Relaxed surfaces of CaSrFeNbO6 (C2/c)

Miller indices refer to the conventional cell with roughly a = 11.1 Å, b = 11.1 Å, c = 7.8 Å, beta = 90.3°. A slab's termination, or an adsorbate's site, needn't be the most stable one. Unless it was free, the lattice is the bulk crystal's, which may come from another functional.

A (001) slab (8 Ca, 8 Fe, 8 Nb, 48 O and 8 Sr atoms), relaxed in r2SCAN with the first 30 atoms held:
80
Lattice="7.8667 0 0 -0.0234 7.8667 0 0 0 29.6648" pbc="T T F"
Sr 1.893 5.976 11.894
O 4.232 5.77 13.303
O 5.927 3.557 13.442
O 5.924 0.17 13.543
O 7.617 5.803 13.5
Nb 0.039 3.883 13.715
Nb 3.972 3.883 13.715
Fe 0.027 7.816 13.715
Fe 3.96 7.816 13.715
O 0.327 1.963 13.931
O 2.02 7.596 13.888
O 2.017 4.209 13.989
O 3.712 1.996 14.128
Sr 6.051 1.79 15.537
O 7.571 4.093 15.634
Ca 1.854 1.742 15.675
O 4.35 4.245 15.675
Ca 6.09 5.99 15.675
O 4.188 7.466 15.715
O 7.729 7.635 15.675
Sr 1.889 5.939 15.812
O 2.103 3.601 17.222
O 2.08 0.216 17.418
O 4.321 1.912 17.361
O 7.708 1.925 17.462
Fe 0.055 3.866 17.634
Nb 3.989 3.866 17.634
Fe 0.044 7.8 17.634
Nb 3.977 7.8 17.634
O 0.27 5.807 17.806
Sr 5.973 1.864 7.778
O 7.721 3.981 7.811
O 4.284 7.596 7.845
O 7.751 7.796 7.767
O 4.395 4.163 7.883
Sr 1.726 5.88 8.009
Ca 1.312 1.948 8.113
Ca 6.131 5.886 8.224
O 2.032 0.331 9.528
O 2.058 3.614 9.463
O 4.365 1.952 9.572
O 7.543 1.959 9.662
Nb 3.96 3.893 9.684
Nb 3.904 7.824 9.701
Fe 7.803 3.926 9.82
Fe 7.826 7.834 9.83
O 0.238 5.874 9.885
O 3.528 5.875 9.944
O 5.857 7.501 10.035
O 5.846 4.309 10.214
Sr 5.972 1.829 11.649
O 3.758 0.251 11.699
O 0.243 0.134 11.751
O 3.637 3.526 11.794
O 0.378 3.683 11.798
Ca 6.009 6.071 11.848
Ca 1.927 1.78 11.882
O 3.637 5.811 17.922
O 5.887 7.493 17.871
O 5.853 4.103 18.124
O 0.197 0.101 19.606
O 3.828 0.275 19.555
Sr 6.078 1.762 19.598
O 3.543 3.483 19.602
O 0.465 3.627 19.669
Sr 1.917 5.989 19.795
Ca 6.06 5.984 19.842
Ca 1.929 1.626 19.889
O 5.957 3.835 21.243
O 4.059 5.762 21.238
Nb 3.945 3.795 21.413
O 5.924 7.803 21.378
Nb 0.118 3.811 21.468
O 7.842 5.767 21.474
Fe 0.03 7.805 21.531
Fe 3.984 7.812 21.491
O 2.032 7.796 21.576
O 0.077 1.947 21.792
O 4.003 1.973 21.827
O 2.046 3.973 21.905

A (001) slab (8 Ca, 8 Fe, 8 Nb, 48 O and 8 Sr atoms), relaxed in r2SCAN with the first 32 atoms held:
80
Lattice="7.8667 0 0 -0.0234 7.8667 0 0 0 31.0337" pbc="T T F"
O 2.069 3.634 13.166
O 4.287 1.946 13.304
O 2.046 0.25 13.362
O 7.674 1.959 13.406
Fe 0.022 3.9 13.578
Nb 3.955 3.9 13.578
Fe 0.01 7.833 13.578
Nb 3.944 7.833 13.578
O 0.236 5.841 13.75
O 5.864 7.55 13.794
O 3.623 5.854 13.851
O 5.841 4.166 13.99
Sr 6.055 1.827 15.399
O 0.215 0.131 15.537
O 3.756 0.3 15.497
Ca 1.854 1.776 15.537
O 3.594 3.521 15.537
Ca 6.091 6.025 15.537
O 0.373 3.673 15.578
Sr 1.893 5.976 15.675
O 4.232 5.77 17.084
O 5.927 3.557 17.223
O 5.924 0.17 17.324
O 7.617 5.803 17.281
Nb 0.039 3.883 17.496
Nb 3.972 3.883 17.496
Fe 0.027 7.816 17.496
Fe 3.96 7.816 17.496
O 0.327 1.963 17.712
O 2.02 7.596 17.669
O 2.017 4.209 17.77
O 3.712 1.996 17.909
O 0.175 7.712 7.645
O 3.303 3.357 7.771
O 0.372 3.842 7.763
Ca 1.489 1.789 7.911
Sr 1.819 5.863 7.927
Ca 6.127 6.324 8.023
O 4.074 5.878 8.954
O 5.842 3.752 9.35
O 5.844 0.128 9.46
Nb 3.824 3.756 9.472
Fe 7.861 0 9.65
Nb 7.731 3.899 9.585
O 7.672 5.85 9.595
O 2.075 7.76 9.591
O 0.261 1.983 9.833
Fe 3.966 7.722 9.823
O 1.979 4.201 9.986
O 3.741 1.983 10.16
Sr 5.993 1.867 11.462
O 7.55 4.038 11.6
O 7.735 7.686 11.599
Ca 1.745 1.894 11.659
O 4.314 4.285 11.68
Sr 1.851 5.909 11.744
O 4.163 7.372 11.667
Ca 6.113 5.887 11.853
Ca 5.896 6.093 19.236
Ca 2.041 1.56 19.447
Sr 5.941 1.741 19.437
O 7.475 4.149 19.391
O 4.089 7.535 19.436
O 4.455 4.191 19.477
O 7.692 7.647 19.45
Sr 1.922 5.995 19.568
O 4.027 1.908 21.024
O 1.93 3.635 20.975
Fe 0.073 3.969 21.234
O 1.881 0.099 21.254
Fe 7.767 7.559 21.34
Nb 3.764 3.83 21.37
O 3.647 5.809 21.478
O 7.244 2.365 21.646
O -0.006 5.75 21.619
Nb 3.816 7.737 21.635
O 5.877 7.805 21.577
O 4.491 3.709 23.006
O 3.893 0.274 23.373
Sr 5.76 1.766 23.356

A (110) slab (8 Ca, 8 Fe, 8 Nb, 48 O and 8 Sr atoms, net moment 0.2 μB), relaxed in r2SCAN with the first 35 atoms held:
80
Lattice="7.8373 0 0 0.0337 7.8666 0 0 0 31.1508" pbc="T T F"
O 0.297 1.989 13.123
O 1.993 4.314 13.081
O 4.372 5.829 13.183
O 1.967 7.536 13.233
Nb 0.017 0.012 13.451
Fe 3.935 0.012 13.451
Nb 0.034 3.945 13.451
Nb 3.952 3.945 13.451
O 5.938 0.354 13.669
O 3.533 2.061 13.719
O 5.912 3.576 13.821
O 7.607 5.901 13.778
O 0.453 3.683 15.336
O 0.242 0.299 15.37
O 3.689 4.278 15.406
O 3.804 7.665 15.393
Sr 1.873 6.016 15.536
Sr 5.792 6.036 15.516
Ca 1.993 1.818 15.584
Ca 5.912 1.836 15.567
O 5.886 3.737 17.043
O 3.744 2.037 17.102
O 5.912 0.196 17.211
O 7.723 5.898 17.165
Fe 0.034 0.023 17.384
Fe 3.952 0.023 17.384
Fe 0.051 3.957 17.384
Nb 3.969 3.957 17.384
O 0.215 2.015 17.604
O 2.027 7.717 17.557
O 2.053 4.176 17.726
O 4.194 5.876 17.666
Sr 6.065 1.897 19.232
Ca 2.027 6.078 19.202
Ca 5.945 6.095 19.184
Ca 5.957 1.91 8.137
O 3.902 2.05 9.026
O 5.77 3.958 9.018
O 5.82 0.027 9.242
O 7.731 1.996 9.467
O 7.858 5.904 9.46
Nb 3.92 3.931 9.626
Fe 7.842 4.015 9.59
Fe 0.089 7.781 9.557
Fe 3.893 0.012 9.654
O 2.003 7.86 9.681
O 2.005 3.955 9.821
O 3.929 5.862 9.826
Ca 5.939 6.053 11.088
Ca 1.873 5.996 11.185
Sr 2.026 1.864 11.332
O 4.247 3.556 11.441
O 4.112 0.312 11.488
Sr 6.058 1.861 11.495
O 7.422 4.163 11.543
O 7.636 7.668 11.488
Sr 2.102 1.921 19.242
O 4.277 3.654 19.29
O 4.141 0.265 19.383
O 7.567 4.181 19.404
O 7.708 7.63 19.4
O 2.061 4.4 20.92
O 4.408 5.885 20.969
O 2.023 7.586 21.001
O 0.375 1.987 21.075
Fe 3.876 0.051 21.237
Nb 7.784 0.077 21.384
O 3.522 2.083 21.415
Nb 3.928 3.974 21.361
Nb 7.808 3.954 21.377
O 5.912 0.272 21.479
O 5.957 3.679 21.61
O 7.605 5.924 21.644
Ca 1.989 1.83 23.06
O 0.667 3.761 23.133
Sr 1.918 5.971 23.083
Sr 5.595 6.157 23.118
O 3.703 7.708 23.058
O 0.439 0.141 23.231
O 3.786 4.38 23.189

A (110) slab (8 Ca, 8 Fe, 8 Nb, 48 O and 8 Sr atoms, net moment 0.3 μB), relaxed in r2SCAN with the first 35 atoms held:
80
Lattice="7.8373 0 0 0.0337 7.8666 0 0 0 31.1508" pbc="T T F"
O 0.297 1.989 13.123
O 1.993 4.314 13.081
O 4.372 5.829 13.183
O 1.967 7.536 13.233
Nb 0.017 0.012 13.451
Fe 3.935 0.012 13.451
Nb 0.034 3.945 13.451
Nb 3.952 3.945 13.451
O 5.938 0.354 13.669
O 3.533 2.061 13.719
O 5.912 3.576 13.821
O 7.607 5.901 13.778
O 0.453 3.683 15.336
O 0.242 0.299 15.37
O 3.689 4.278 15.406
O 3.804 7.665 15.393
Sr 1.873 6.016 15.536
Sr 5.792 6.036 15.516
Ca 1.993 1.818 15.584
Ca 5.912 1.836 15.567
O 5.886 3.737 17.043
O 3.744 2.037 17.102
O 5.912 0.196 17.211
O 7.723 5.898 17.165
Fe 0.034 0.023 17.384
Fe 3.952 0.023 17.384
Fe 0.051 3.957 17.384
Nb 3.969 3.957 17.384
O 0.215 2.015 17.604
O 2.027 7.717 17.557
O 2.053 4.176 17.726
O 4.194 5.876 17.666
Sr 6.065 1.897 19.232
Ca 2.027 6.078 19.202
Ca 5.945 6.095 19.184
Ca 5.769 1.92 8.016
O 4.821 3.961 7.954
O 5.838 0.019 9.193
O 7.701 5.816 9.349
O 7.443 2.248 9.392
O 4.01 1.971 9.461
Nb 3.843 3.981 9.49
Fe 7.817 7.625 9.543
Fe 0.056 4.034 9.625
O 1.986 3.954 9.724
O 1.928 7.835 9.691
Fe 3.951 7.841 9.686
O 3.985 5.863 9.933
Sr 2.081 1.852 11.33
Ca 1.984 6.049 11.302
O 4.348 3.704 11.44
Ca 5.833 6.025 11.374
O 4.113 0.196 11.539
Sr 5.987 1.855 11.46
O 7.61 7.627 11.484
O 7.431 4.203 11.552
Sr 2.102 1.92 19.242
O 4.277 3.656 19.289
O 4.14 0.267 19.378
O 7.568 4.181 19.4
O 7.705 7.631 19.394
O 2.061 4.395 20.918
O 4.402 5.889 20.971
O 2.015 7.582 20.998
O 0.376 1.987 21.073
Fe 3.879 0.053 21.236
Nb 7.789 0.076 21.382
O 3.524 2.08 21.414
Nb 3.931 3.972 21.361
Nb 7.811 3.955 21.375
O 5.917 0.269 21.476
O 5.957 3.679 21.603
O 7.604 5.921 21.641
Ca 1.992 1.825 23.063
O 0.668 3.759 23.131
Sr 1.92 5.972 23.08
Sr 5.596 6.165 23.118
O 3.701 7.71 23.062
O 0.438 0.139 23.231
O 3.788 4.378 23.187

A (310) slab (12 Ca, 12 Fe, 12 Nb, 72 O and 12 Sr atoms, net moment 0.6 μB), relaxed in r2SCAN with the first 46 atoms held:
120
Lattice="7.8373 0 0 0.0337 17.5695 0 0 0 26.4225" pbc="T T F"
O 1.959 10.304 11.163
O 3.655 15.226 11.222
O 7.418 6.346 11.279
O 5.904 1.959 11.434
O 0.264 3.665 11.678
O 3.71 12.462 11.735
Ca 1.959 8.101 11.9
Ca 5.878 8.125 11.892
Sr 1.839 16.721 12.117
Sr 5.758 16.749 12.107
O 3.499 3.463 12.242
O 0.182 12.218 12.174
O 5.852 14.009 12.443
O 3.737 0.69 12.726
O 1.959 5.764 12.681
Nb 3.919 5.268 12.847
Nb 7.837 5.268 12.847
O 7.629 9.387 12.763
Nb 3.935 14.052 12.847
Fe 7.854 14.052 12.847
O 0.208 1.149 12.93
O 5.878 4.772 13.013
O 4.1 9.845 12.967
O 2.019 14.096 13.25
O 4.338 7.072 13.451
O 7.689 15.886 13.52
Sr 2.113 11.356 13.586
Sr 6.032 11.384 13.577
Ca 1.959 2.411 13.802
Ca 5.878 2.434 13.794
O 7.574 6.87 14.016
O 4.161 15.643 13.959
O 1.933 8.577 14.259
O 0.419 4.189 14.415
O 5.878 0.232 14.53
O 4.216 12.879 14.471
Fe 0 0 14.608
Fe 3.919 0 14.608
Nb 0.017 8.785 14.608
Fe 3.935 8.785 14.608
O 3.655 4.69 14.744
O 1.993 17.338 14.685
O 7.452 13.38 14.801
O 5.938 8.993 14.956
O 0.297 10.699 15.2
O 3.71 1.927 15.257
O 3.809 8.269 7.736
O 7.633 16.91 7.752
O 3.913 17.112 8.017
O 3.839 5.287 8.44
Ca 5.745 0.758 8.465
O 3.514 14.073 8.543
Ca 2.163 0.936 8.617
Sr 1.97 9.582 8.703
Sr 5.745 9.736 8.677
O 0.117 5.345 8.833
Nb 4.019 7.023 9.071
O 5.963 7.048 9.062
O 7.56 2.129 9.189
O 3.772 11.14 9.236
Nb 3.791 15.671 9.245
O 0.112 11.407 9.287
Nb 7.797 16.031 9.329
O 4.098 2.136 9.352
Fe 0.014 6.94 9.491
O 1.913 7.096 9.646
O 5.746 15.91 9.607
O 1.928 16.391 9.556
Sr 5.862 4.365 9.679
O 0.189 14.237 9.81
O 7.726 8.729 9.874
Ca 2.062 12.674 9.948
Sr 2.121 4.512 9.974
Ca 6.21 12.865 10.313
O 4.072 8.549 10.488
O 7.628 17.344 10.699
O 1.911 1.549 10.797
O 4.193 5.801 11.009
Fe 3.942 10.488 11.045
Fe 0.049 10.561 11.001
O 5.912 10.682 11.036
Nb 7.819 1.843 11.05
Fe 3.88 1.905 11.235
Ca 5.954 15.07 15.336
Ca 1.696 15 15.376
Sr 1.914 6.135 15.638
Sr 5.705 6.11 15.585
O 0.116 1.662 15.781
O 5.877 3.474 16.078
O 2.046 12.608 16.074
Fe 0.019 3.572 16.192
O 5.895 11.859 16.319
O 7.687 16.316 16.252
O 3.724 8.017 16.37
Nb 3.982 12.391 16.39
O 0.163 8.184 16.515
Nb 0.024 12.296 16.526
O 4.154 16.913 16.5
O 1.923 3.499 16.649
Nb 3.864 3.464 16.578
O 7.738 5.387 17.001
Sr 5.955 0.924 17.141
Sr 2.059 0.85 17.167
Ca 5.938 9.64 17.201
O 4.292 14.018 17.166
O 3.982 5.309 17.329
O 3.742 10.763 17.283
Ca 1.878 9.462 17.397
O 7.822 13.901 17.528
O 0.135 10.942 17.807
O 4.064 2.266 17.942
Fe 3.978 15.74 17.915
Fe 7.775 6.941 17.96
Fe 3.869 7.029 17.979
O 2.055 15.802 18.05
Nb 7.816 15.938 18.091
O 5.863 7.43 18.186
O 1.936 7.302 18.357
O 5.916 15.906 18.415
O 0.111 0.123 18.574

A (11-1) slab (8 Ca, 8 Fe, 8 Nb, 48 O and 8 Sr atoms), relaxed in r2SCAN with the first 32 atoms held:
80
Lattice="7.8667 0 0 -0.0102 11.0806 0 0 0 26.5076" pbc="T T F"
O 1.993 0.034 11.715
O 5.814 5.061 11.889
Ca 1.793 8.428 11.875
Fe 0 0 11.992
Fe 3.933 0 11.992
Sr 1.866 2.589 11.979
Fe -0.005 5.54 11.992
Nb 3.928 5.54 11.992
Sr 5.99 8.491 12.006
Ca 6.064 2.652 12.11
O 2.042 6.02 12.096
O 5.864 11.047 12.27
O 3.651 9.342 13.148
O 0.209 4.046 13.244
O 3.596 3.965 13.181
O 0.267 9.505 13.264
O 0.164 1.257 13.506
O 4.289 6.658 13.645
O 7.511 6.794 13.567
O 3.705 1.167 13.654
O 5.837 2.807 14.422
Ca 1.804 0.095 14.669
Sr 1.829 5.364 14.746
O 5.867 8.724 14.737
Sr 6.004 0.156 14.803
Nb 3.917 2.76 14.774
Fe 7.85 2.76 14.774
O 1.956 7.876 14.812
Nb 3.911 8.3 14.774
Nb 7.845 8.3 14.774
Ca 6.029 5.425 14.88
O 1.996 2.712 15.127
O 0.254 4.133 7.829
O 7.722 1.14 8.173
O 0.165 7.002 8.195
O 3.819 6.675 8.296
O 4.158 1.11 8.368
Nb 7.854 2.782 9.015
Ca 1.754 5.523 8.987
Sr 6.157 5.645 9.013
O 5.859 8.532 8.961
O 5.83 3.209 9.155
Sr 1.875 11.065 9.22
O 2.047 2.575 9.308
Nb 3.985 8.191 9.314
Nb 4.001 2.603 9.378
Fe 0.008 8.247 9.364
O 2.036 8.543 9.401
Ca 6.037 11.035 9.376
O 3.626 4.57 10.302
O 4.108 10.037 10.29
O 7.743 9.836 10.38
O 0.271 4.369 10.469
O 7.61 1.597 10.788
O 7.682 7.143 10.845
O 4.173 7.277 10.945
O 4.19 1.813 11.03
O 4.116 4.457 15.814
O 0.347 9.847 15.911
O 3.641 10.002 15.9
O 7.671 4.239 16.112
O 7.494 7.118 16.319
O 4.128 1.627 16.359
O 4.138 7.188 16.419
O 7.735 1.468 16.544
Ca 1.991 2.5 17.43
Fe 7.822 5.573 17.398
Fe 3.676 5.372 17.472
O 1.805 5.846 17.523
Sr 1.761 8.397 17.639
Fe 7.453 10.891 17.589
Sr 5.793 2.96 17.68
Nb 3.995 10.863 17.677
Ca 5.863 7.892 17.97
O 2.394 0.444 18.225
O 5.668 0.493 18.219
O 6.154 5.551 18.153
O 3.596 3.843 18.393
O 4.024 9.214 18.489
O 7.548 9.292 18.46

A (010) slab (8 Ca, 8 Fe, 8 Nb, 48 O and 8 Sr atoms, net moment 0.7 μB), relaxed in r2SCAN with the first 31 atoms held:
80
Lattice="7.8373 0 0 0.0674 11.1415 0 0 0 26.5086" pbc="T T F"
Ca 1.959 0 11.787
Ca 5.878 0 11.762
O 5.938 3.182 11.91
O 5.886 7.96 11.91
Nb 0.017 2.785 11.997
Fe 3.935 2.785 11.997
Fe 0.051 8.356 11.997
Nb 3.969 8.356 11.997
O 1.933 2.389 12.084
O 2.053 8.753 12.084
Ca 1.993 5.571 12.232
Ca 5.912 5.571 12.208
O 0.242 4.344 13.153
O 3.744 6.797 13.153
O 4.338 1.145 13.254
O 7.485 9.996 13.254
O 3.771 4.005 13.523
O 0.215 7.136 13.523
O 7.574 1.617 13.625
O 4.25 9.525 13.625
O 1.959 0 14.251
O 5.912 5.571 14.53
Nb 0 0 14.774
Nb 3.919 0 14.774
Sr 1.839 2.939 14.789
Sr 5.758 2.939 14.76
Fe 0.034 5.571 14.774
Fe 3.952 5.571 14.774
Sr 2.147 8.203 14.789
Sr 6.065 8.203 14.76
O 1.993 5.571 15.019
O 4.049 6.837 7.963
O 4.111 3.826 8.139
O 3.938 9.854 8.16
O 0.085 1.425 8.297
O 7.771 7.183 8.255
O 1.86 5.279 8.872
Sr 2.095 8.464 8.91
Sr 5.747 8.447 8.986
Nb 3.927 5.397 9.065
Sr 2.09 2.636 9.15
Sr 5.963 2.62 9.19
O 5.957 11.138 9.283
Fe 0 0.055 9.376
Nb 0.071 5.749 9.364
Fe 4.019 11.081 9.366
O 2.051 11.124 9.475
O 5.968 5.408 9.571
O 0.196 3.777 10.318
O 7.823 9.491 10.309
O 4.039 1.56 10.389
O 3.653 7.215 10.488
O 3.591 4.422 10.874
O 0.376 6.627 10.947
O 7.707 1.081 11.042
O 4.147 10.007 10.985
O 5.913 11.039 15.319
O 3.782 1.782 15.874
O 7.717 3.985 15.894
O 0.32 9.428 15.866
O 4.167 6.848 16.235
O 0.223 0.963 16.411
O 3.496 10.14 16.417
O 7.653 6.827 16.557
Fe 4.025 8.384 17.321
O 5.904 2.515 17.447
Ca 5.996 5.464 17.377
Fe 7.832 3.083 17.536
Ca 1.855 5.597 17.451
Nb 0.116 8.569 17.529
O 1.933 2.617 17.625
O 5.932 8.712 17.623
Ca 5.991 0.077 17.691
Nb 3.914 2.572 17.674
Ca 1.935 0.196 17.809
O 1.956 8.017 17.761
O 3.951 4.452 17.884
O 7.818 4.616 18.493
O 0.184 10.156 18.535
O 3.964 1.042 18.723

A (010) slab (8 Ca, 8 Fe, 8 Nb, 48 O and 8 Sr atoms), relaxed in r2SCAN with the first 31 atoms held:
80
Lattice="7.8373 0 0 0.0674 11.1415 0 0 0 26.5086" pbc="T T F"
Ca 1.959 0 11.787
Ca 5.878 0 11.762
O 5.938 3.182 11.91
O 5.886 7.96 11.91
Nb 0.017 2.785 11.997
Fe 3.935 2.785 11.997
Fe 0.051 8.356 11.997
Nb 3.969 8.356 11.997
O 1.933 2.389 12.084
O 2.053 8.753 12.084
Ca 1.993 5.571 12.232
Ca 5.912 5.571 12.208
O 0.242 4.344 13.153
O 3.744 6.797 13.153
O 4.338 1.145 13.254
O 7.485 9.996 13.254
O 3.771 4.005 13.523
O 0.215 7.136 13.523
O 7.574 1.617 13.625
O 4.25 9.525 13.625
O 1.959 0 14.251
O 5.912 5.571 14.53
Nb 0 0 14.774
Nb 3.919 0 14.774
Sr 1.839 2.939 14.789
Sr 5.758 2.939 14.76
Fe 0.034 5.571 14.774
Fe 3.952 5.571 14.774
Sr 2.147 8.203 14.789
Sr 6.065 8.203 14.76
O 1.993 5.571 15.019
O 4.056 6.85 7.979
O 4.11 3.838 8.138
O 3.941 9.868 8.183
O 0.088 1.484 8.259
O 7.775 7.188 8.269
O 1.864 5.284 8.886
Sr 2.083 8.477 8.949
Sr 5.757 8.452 9.014
Sr 2.08 2.634 9.123
Nb 3.925 5.403 9.07
Sr 5.969 2.625 9.17
O 5.812 0.005 9.316
Fe 7.828 0.085 9.357
Nb 0.07 5.748 9.37
Fe 4.015 11.094 9.366
O 2.14 11.14 9.5
O 5.969 5.411 9.579
O 0.2 3.78 10.327
O 7.829 9.463 10.326
O 4.041 1.567 10.399
O 3.646 7.208 10.501
O 3.603 4.427 10.89
O 7.709 1.081 11.037
O 0.372 6.616 10.958
O 4.15 9.999 10.999
O 5.911 11.038 15.323
O 3.781 1.783 15.874
O 7.718 3.986 15.9
O 0.319 9.426 15.869
O 4.164 6.842 16.229
O 0.221 0.962 16.417
O 3.495 10.139 16.421
O 7.653 6.821 16.564
Fe 4.021 8.383 17.316
O 5.902 2.513 17.45
Ca 6.001 5.457 17.384
Fe 7.831 3.074 17.537
Ca 1.847 5.591 17.452
Nb 0.115 8.566 17.529
O 1.933 2.612 17.63
O 5.931 8.707 17.619
Ca 5.991 0.072 17.691
Nb 3.912 2.567 17.674
Ca 1.933 0.191 17.812
O 1.957 8.012 17.759
O 3.95 4.451 17.869
O 7.817 4.604 18.5
O 0.182 10.148 18.541
O 3.963 1.038 18.724

A (111) slab (8 Ca, 8 Fe, 8 Nb, 48 O and 8 Sr atoms), relaxed in r2SCAN with the first 32 atoms held:
80
Lattice="7.8667 0 0 -0.057 11.128 0 0 0 26.4837" pbc="T T F"
O 2.036 2.894 11.5
Sr 6.021 0.038 11.814
O 1.953 8.079 11.948
Ca 1.764 11.033 11.875
Fe -0.012 2.792 11.98
Nb 3.922 2.792 11.98
Fe -0.04 8.356 11.98
Fe 3.893 8.356 11.98
O 5.834 8.634 12.013
Sr 1.822 5.547 12.147
Ca 6.023 5.68 12.085
O 5.808 2.691 12.46
O 3.561 1.144 13.105
O 0.339 1.223 13.24
O 4.121 6.7 13.154
O 7.662 6.848 13.243
O 0.203 4.049 13.47
O 3.59 3.987 13.551
O 0.237 9.634 13.551
O 3.621 9.519 13.714
O 5.837 11.11 14.327
Ca 1.763 8.249 14.633
Sr 5.96 8.38 14.57
O 5.831 5.232 14.704
Nb 0.005 0.021 14.75
Nb 3.938 0.021 14.75
Fe -0.023 5.585 14.75
Nb 3.91 5.585 14.75
O 1.989 5.938 14.797
Sr 1.86 2.79 14.931
Ca 6.057 2.921 14.868
O 1.983 0.06 15.174
O 0.089 6.927 7.9
O 0.196 3.887 8.146
O 3.931 9.413 8.239
O 7.776 9.757 8.214
O 3.721 3.87 8.382
O 5.793 5.596 8.846
O 2.095 0.363 9.005
Sr 6.033 2.818 9.036
Nb 0.006 5.515 9.038
Ca 6.078 8.13 9.021
O 5.867 0.2 9.074
Ca 1.862 2.701 9.214
Sr 1.765 8.271 9.246
Nb 3.884 10.924 9.209
Fe 7.779 11.039 9.294
Nb 3.954 5.414 9.382
O 1.971 5.639 9.544
O 4.077 7.284 10.113
O 7.809 1.479 10.315
O 4.16 1.767 10.359
O 7.56 7.049 10.509
O 7.451 4.29 10.767
O 0.14 9.946 10.754
O 3.718 10.138 10.884
O 4.263 4.572 11.024
O 4.186 1.73 15.688
O 7.637 1.613 15.834
O 4.193 7.283 15.908
O 7.601 7.101 16.173
O 3.808 4.502 16.33
O 4.138 10.039 16.34
O 7.428 9.991 16.332
O 0.097 4.386 16.372
Fe 0.384 8.506 17.124
Ca 1.976 5.085 17.429
Sr 5.881 5.547 17.378
Fe 4.056 2.541 17.472
Fe 7.704 2.612 17.519
O 2.029 2.819 17.54
O 5.863 3.182 17.567
Nb 3.797 8.221 17.616
Sr 1.957 0.307 17.948
Ca 5.826 11.018 17.944
O 2.004 8.914 17.95
O 3.543 6.553 18.356
O 4.112 1.078 18.525
O 5.262 8.785 18.497
O 7.678 1.139 18.567

A (20-1) slab (12 Ca, 12 Fe, 12 Nb, 72 O and 12 Sr atoms), relaxed in r2SCAN with the first 56 atoms held:
120
Lattice="11.0806 0 0 -5.5122 9.6122 0 0 0 29.5828" pbc="T T F"
O 6.732 5.628 12.167
O 7.035 0.898 12.273
O 1.576 0.961 12.254
O 9.823 1.011 12.515
Ca -0.093 3.02 12.515
O 3.206 3.233 12.539
O 1.142 5.153 12.515
O -1.55 5.989 12.49
O 0.506 7.883 12.477
Sr -2.925 8.096 12.469
Ca 2.914 8.212 12.515
Sr 5.719 3.089 12.56
O 3.827 5.959 12.552
O 8.37 3.444 12.776
O 5.6 8.148 12.756
O 4.286 0.626 12.862
Nb 2.781 1.599 13.653
Fe 8.321 1.599 13.653
Nb 0.024 6.405 13.653
Fe 5.565 6.405 13.653
O 1.275 2.571 14.444
O 2.759 9.366 14.53
O 5.529 4.662 14.55
Sr 10.923 0.108 14.746
Ca 5.654 0.177 14.791
O 6.818 2.186 14.791
Ca 8.215 4.598 14.791
Sr 2.974 4.713 14.837
O -0.457 4.927 14.829
O 1.599 6.821 14.816
O -3.778 6.851 14.754
O -1.093 7.657 14.791
O -3.157 9.576 14.767
O 9.607 2.3 15.033
O 3.985 2.237 15.052
O 4.398 7.181 15.139
Fe 0.021 3.197 15.93
Fe 5.561 3.197 15.93
Nb -2.735 8.004 15.93
Nb 2.805 8.004 15.93
O 1.212 8.826 16.721
O 1.515 4.095 16.827
O 7.137 4.158 16.807
O 0.498 1.468 17.031
Sr 8.149 1.682 17.023
O 4.011 9.186 17.044
Ca 2.907 1.797 17.068
O 4.304 4.208 17.068
Ca 5.468 6.218 17.068
Sr 0.199 6.287 17.114
O -2.313 6.431 17.092
O -4.377 8.35 17.068
O -1.693 9.156 17.106
O 5.593 1.733 17.31
O 2.851 6.641 17.329
O -1.233 3.824 17.416
O 1.947 8.195 7.537
Ca -2.246 5.313 7.849
O -1.633 7.582 7.884
Sr 2.645 4.609 8.021
O 4.015 2.646 8.131
O -0.102 4.429 8.062
O 6.432 4.629 8.124
Ca 0.105 9.32 8.097
O 6.807 1.724 8.162
O 4.119 6.642 8.333
Nb 5.724 3.031 8.851
Nb 2.845 7.76 9.065
Fe -2.72 8.019 9.285
Fe 0.068 3.214 9.422
Ca 5.814 6.274 9.827
O -0.16 1.475 9.944
O -2.767 6.162 9.909
O 1.222 8.791 9.988
O 2.175 6.192 10.055
O -4.288 8.513 10.106
O 1.791 3.525 10.179
Sr 8.378 1.4 10.256
Ca 2.964 1.537 10.307
O 4.382 4.46 10.277
O 3.927 8.71 10.346
O 5.201 1.733 10.403
O 7.16 3.582 10.375
Sr -0.174 6.537 10.361
O -1.521 8.862 10.429
O -1.11 4.048 10.651
Fe 5.569 9.588 11.24
Fe 5.608 0.045 11.368
Nb 8.253 4.748 11.389
Nb 2.885 4.803 11.381
Nb 11.036 0.007 18.177
Fe 5.404 0.053 18.231
Nb 8.33 4.69 18.248
Fe 2.885 4.716 18.288
O 6.821 5.754 18.986
O 7.259 0.271 19.105
O 2.746 2.945 19.102
Ca 0.357 3.179 19.145
O 7.975 3.075 19.188
O 1.616 0.266 19.268
O 10.052 1.238 19.34
O -0.073 7.829 19.284
O 4.983 8.065 19.275
Sr 5.413 3.173 19.411
O 1.293 5.412 19.365
Ca 2.701 7.742 19.378
O 4.375 0.905 19.628
O 4.053 5.454 19.682
Sr -2.732 7.764 19.734
O -1.566 5.428 19.762
Fe -0.028 6.277 20.177
Fe 5.511 6.454 20.198
Nb 8.099 1.272 20.418
Nb 2.628 1.327 20.499
O 1.11 2.2 21.156
O 6.804 2.078 21.33
O 3.271 9.494 21.426
O 6.466 7.234 21.462
O -2.802 9.592 21.706
Sr -5.405 9.436 21.755
